Relaxed structures: P63/mmc MoS2(0001) on P3121 GaAsO4(0001)

9 cells of MoS2(0001) on 4 of GaAsO4(0001), with [1-210] along [11-20]; the film is strained by +3.4% and +3.4% in the plane and −1.3% along its normal. The learned potential PET-MAD placed the film on the substrate, for up to three pairs of terminations. DFT then relaxed up to 6 Å on each side of the interface, with the rest of the substrate held and the rest of the film rigid, and the same atoms of each slab alone.

The interface (20 As, 20 Ga, 36 Mo, 80 O and 72 S atoms), relaxed in r2SCAN+rVV10:
228
Lattice="9.8516 0 0 -4.9258 8.5318 0 0 0 56" pbc="T T F"
O 6.333 0.177 7.087
O -1.092 4.409 7.109
O 3.401 0.29 7.188
O 5.836 4.568 7.179
Ga 4.884 1.26 7.553
Ga -2.513 5.527 7.597
O -3.388 7.112 7.736
O 3.99 2.813 7.762
As 4.757 4.162 8.438
As -2.621 8.44 8.422
O 7.692 2.402 8.614
O 0.313 6.69 8.617
As -1.06 3.639 8.666
As 1.414 7.931 8.654
O 1.197 1.102 8.826
O 3.653 5.365 8.817
O 5.53 0.827 9.345
O -1.85 5.084 9.372
O 0.428 3.595 9.469
O 2.881 7.892 9.483
O 5.507 3.789 9.885
O -1.879 8.075 9.881
Ga 1.314 2.188 10.333
Ga 6.362 2.224 10.341
Ga -1.047 6.506 10.341
Ga 3.776 6.475 10.314
O 3.01 2.49 10.97
O 5.469 6.767 10.979
O 7.967 2.643 11.097
O 0.563 6.897 11.096
O 0.49 1.626 11.877
O 5.454 1.761 11.945
O 2.954 5.91 11.859
O -1.933 6.029 11.943
As -1.092 1.891 12.36
As 3.834 1.891 12.36
As -3.555 6.157 12.36
As 1.371 6.157 12.36
O 3.218 0.372 12.773
O 8.143 0.372 12.773
O 0.755 4.638 12.773
O 5.681 4.638 12.773
O -1.329 2.879 13.717
O 3.597 2.879 13.717
O -3.792 7.145 13.717
O 1.134 7.145 13.717
Ga 2.199 0 14.264
Ga 7.125 0 14.264
Ga -0.264 4.266 14.264
Ga 4.662 4.266 14.264
O 1.134 1.387 14.811
O 6.06 1.387 14.811
O -1.329 5.652 14.811
O 3.597 5.652 14.811
O 0.755 3.894 15.754
O 5.681 3.894 15.754
O -1.708 8.16 15.754
O 3.218 8.16 15.754
As 1.371 2.375 16.168
As 6.297 2.375 16.168
As -1.092 6.641 16.168
As 3.834 6.641 16.168
O 2.995 2.601 16.581
O 7.921 2.601 16.581
O 0.532 6.867 16.581
O 5.458 6.867 16.581
O 0.634 1.676 17.524
O 5.559 1.676 17.524
O -1.829 5.941 17.524
O 3.097 5.941 17.524
Ga -1.099 1.904 18.071
Ga 3.826 1.904 18.071
Ga -3.562 6.17 18.071
Ga 1.363 6.17 18.071
O 3.158 0.289 18.618
O 8.084 0.289 18.618
O 0.695 4.555 18.618
O 5.621 4.555 18.618
O -1.287 2.972 19.562
O 3.639 2.972 19.562
O -3.75 7.238 19.562
O 1.176 7.238 19.562
As 2.184 0 19.975
As 7.11 0 19.975
As -0.279 4.266 19.975
As 4.647 4.266 19.975
O 1.184 1.233 20.529
O 6.136 1.287 20.45
O -1.29 5.49 20.524
O 3.671 5.543 20.477
O 0.831 3.917 21.166
O -1.682 8.184 21.223
O 5.686 3.976 21.288
O 3.18 8.212 21.311
Ga 6.465 2.429 21.856
Ga 3.9 6.653 21.937
Ga 1.411 2.409 21.97
Ga -1.079 6.66 21.956
O 3.211 2.582 22.299
O 8.219 2.497 22.439
O 0.702 6.795 22.37
O 5.638 6.801 22.529
O 5.609 1.932 23.439
O 0.647 1.528 23.527
O -1.897 5.776 23.47
O 3.043 6.034 23.488
As 3.956 1.766 23.585
O 0.878 4.243 23.587
As 1.388 5.884 23.623
O 3.456 0.129 23.676
As 8.736 1.74 23.89
As 6.243 6.154 23.987
O 8.176 0.317 24.394
Ga -0.687 4.687 24.574
O 5.702 4.795 24.667
Ga 1.953 0.636 24.757
O 3.077 2.188 25.004
O -1.236 3.023 25.049
O 0.442 6.179 25.044
O -3.537 7.471 25.082
S 1.831 0.986 27.5
S 5.152 1.012 27.511
S 8.416 1.002 27.542
S 0.232 3.888 27.54
S 3.51 3.881 27.529
S 6.775 3.862 27.539
S -1.43 6.692 27.527
S 1.888 6.719 27.553
S 5.106 6.678 27.563
Mo 0.2 1.968 29.034
Mo 3.502 1.966 29.017
Mo -3.082 7.628 29.043
Mo 0.217 7.651 29.047
Mo 6.783 1.964 29.051
Mo -1.429 4.807 29.057
Mo 1.871 4.817 29.066
Mo 5.137 4.8 29.075
Mo 3.501 7.655 29.091
S 1.855 1.014 30.534
S 5.129 1.02 30.558
S 8.428 1.036 30.587
S 3.498 3.837 30.579
S 0.218 3.857 30.572
S 6.789 3.852 30.586
S -1.429 6.705 30.57
S 1.848 6.709 30.595
S 5.149 6.697 30.602
S 0.216 1.964 33.667
S 3.5 1.964 33.667
S 6.784 1.964 33.667
S -1.426 4.808 33.667
S 1.858 4.808 33.667
S 5.142 4.808 33.667
S -3.068 7.651 33.667
S 0.216 7.651 33.667
S 3.5 7.651 33.667
Mo 1.858 1.016 35.194
Mo 5.141 1.016 35.194
Mo 8.425 1.016 35.194
Mo 0.216 3.86 35.194
Mo 3.5 3.86 35.194
Mo 6.783 3.86 35.194
Mo -1.426 6.704 35.194
Mo 1.858 6.704 35.194
Mo 5.141 6.704 35.194
S 0.216 1.963 36.721
S 3.5 1.963 36.721
S 6.784 1.963 36.721
S -1.426 4.807 36.721
S 1.858 4.807 36.721
S 5.142 4.807 36.721
S -3.068 7.651 36.721
S 0.216 7.651 36.721
S 3.5 7.651 36.721
S 1.858 1.024 39.793
S 5.142 1.024 39.793
S 8.426 1.024 39.793
S 0.216 3.867 39.793
S 3.5 3.867 39.793
S 6.784 3.867 39.793
S -1.426 6.711 39.793
S 1.858 6.711 39.793
S 5.142 6.711 39.793
Mo 0.216 1.972 41.319
Mo 3.5 1.972 41.319
Mo 6.784 1.972 41.319
Mo -1.426 4.816 41.319
Mo 1.858 4.816 41.319
Mo 5.142 4.816 41.319
Mo -3.067 7.66 41.319
Mo 0.216 7.66 41.319
Mo 3.5 7.66 41.319
S 1.859 1.023 42.846
S 5.143 1.023 42.846
S 8.426 1.023 42.846
S 0.217 3.867 42.846
S 3.501 3.867 42.846
S 6.784 3.867 42.846
S -1.425 6.71 42.846
S 1.859 6.71 42.846
S 5.143 6.71 42.846
S 0.213 1.973 45.88
S 3.497 1.973 45.88
S 6.781 1.973 45.88
S -1.429 4.817 45.88
S 1.855 4.817 45.88
S 5.139 4.817 45.88
S -3.071 7.661 45.88
S 0.213 7.661 45.88
S 3.497 7.661 45.88
Mo 1.856 1.025 47.408
Mo 5.14 1.025 47.408
Mo 8.423 1.025 47.408
Mo 0.214 3.869 47.408
Mo 3.498 3.869 47.408
Mo 6.781 3.869 47.408
Mo -1.428 6.713 47.408
Mo 1.856 6.713 47.408
Mo 5.139 6.713 47.408
S 0.214 1.973 48.933
S 3.498 1.973 48.933
S 6.781 1.973 48.933
S -1.428 4.817 48.933
S 1.856 4.817 48.933
S 5.14 4.817 48.933
S -3.07 7.661 48.933
S 0.214 7.661 48.933
S 3.498 7.661 48.933

The strained slab of P63/mmc MoS2(0001) alone (36 Mo and 72 S atoms), relaxed in r2SCAN+rVV10:
108
Lattice="9.8516 0 0 -4.9258 8.5318 0 0 0 34.56" pbc="T T F"
S 1.887 1.032 6.59
S 5.171 1.033 6.589
S 8.455 1.032 6.589
S 0.245 3.876 6.589
S 3.529 3.876 6.589
S 6.813 3.876 6.589
S -1.397 6.72 6.589
S 1.887 6.72 6.589
S 5.171 6.72 6.59
Mo 0.245 1.98 8.111
Mo 3.529 1.98 8.111
Mo 6.813 1.98 8.11
Mo -1.397 4.824 8.11
Mo 1.887 4.824 8.111
Mo 5.171 4.824 8.111
Mo -3.039 7.668 8.111
Mo 0.245 7.668 8.11
Mo 3.529 7.668 8.111
S 1.887 1.032 9.632
S 5.171 1.032 9.632
S 8.455 1.032 9.632
S 0.245 3.876 9.632
S 3.529 3.876 9.632
S 6.813 3.876 9.632
S -1.397 6.72 9.632
S 1.887 6.72 9.632
S 5.171 6.72 9.632
S 0.245 1.979 12.69
S 3.529 1.979 12.69
S 6.813 1.979 12.69
S -1.397 4.823 12.69
S 1.887 4.823 12.69
S 5.171 4.823 12.69
S -3.039 7.667 12.69
S 0.245 7.667 12.69
S 3.529 7.667 12.69
Mo 1.887 1.032 14.216
Mo 5.17 1.032 14.216
Mo 8.454 1.032 14.216
Mo 0.245 3.875 14.216
Mo 3.528 3.875 14.216
Mo 6.812 3.875 14.216
Mo -1.397 6.719 14.216
Mo 1.887 6.719 14.216
Mo 5.17 6.719 14.216
S 0.245 1.978 15.743
S 3.529 1.978 15.743
S 6.813 1.978 15.743
S -1.397 4.822 15.743
S 1.887 4.822 15.743
S 5.171 4.822 15.743
S -3.039 7.666 15.743
S 0.245 7.666 15.743
S 3.529 7.666 15.743
S 1.887 1.039 18.816
S 5.171 1.039 18.816
S 8.455 1.039 18.816
S 0.245 3.883 18.816
S 3.529 3.883 18.816
S 6.813 3.883 18.816
S -1.397 6.727 18.816
S 1.887 6.727 18.816
S 5.171 6.727 18.816
Mo 0.245 1.987 20.342
Mo 3.529 1.987 20.342
Mo 6.813 1.987 20.342
Mo -1.397 4.831 20.342
Mo 1.887 4.831 20.342
Mo 5.171 4.831 20.342
Mo -3.038 7.675 20.342
Mo 0.245 7.675 20.342
Mo 3.529 7.675 20.342
S 1.888 1.038 21.869
S 5.171 1.038 21.869
S 8.455 1.038 21.869
S 0.246 3.882 21.869
S 3.53 3.882 21.869
S 6.813 3.882 21.869
S -1.396 6.726 21.869
S 1.888 6.726 21.869
S 5.171 6.726 21.869
S 0.242 1.988 24.903
S 3.526 1.988 24.903
S 6.81 1.988 24.903
S -1.4 4.832 24.903
S 1.884 4.832 24.903
S 5.168 4.832 24.903
S -3.042 7.676 24.903
S 0.242 7.676 24.903
S 3.526 7.676 24.903
Mo 1.885 1.04 26.43
Mo 5.169 1.04 26.43
Mo 8.452 1.04 26.43
Mo 0.243 3.884 26.43
Mo 3.527 3.884 26.43
Mo 6.81 3.884 26.43
Mo -1.399 6.728 26.43
Mo 1.885 6.728 26.43
Mo 5.169 6.728 26.43
S 0.243 1.989 27.956
S 3.527 1.989 27.956
S 6.81 1.989 27.956
S -1.399 4.832 27.956
S 1.885 4.832 27.956
S 5.168 4.832 27.956
S -3.041 7.676 27.956
S 0.243 7.676 27.956
S 3.527 7.676 27.956
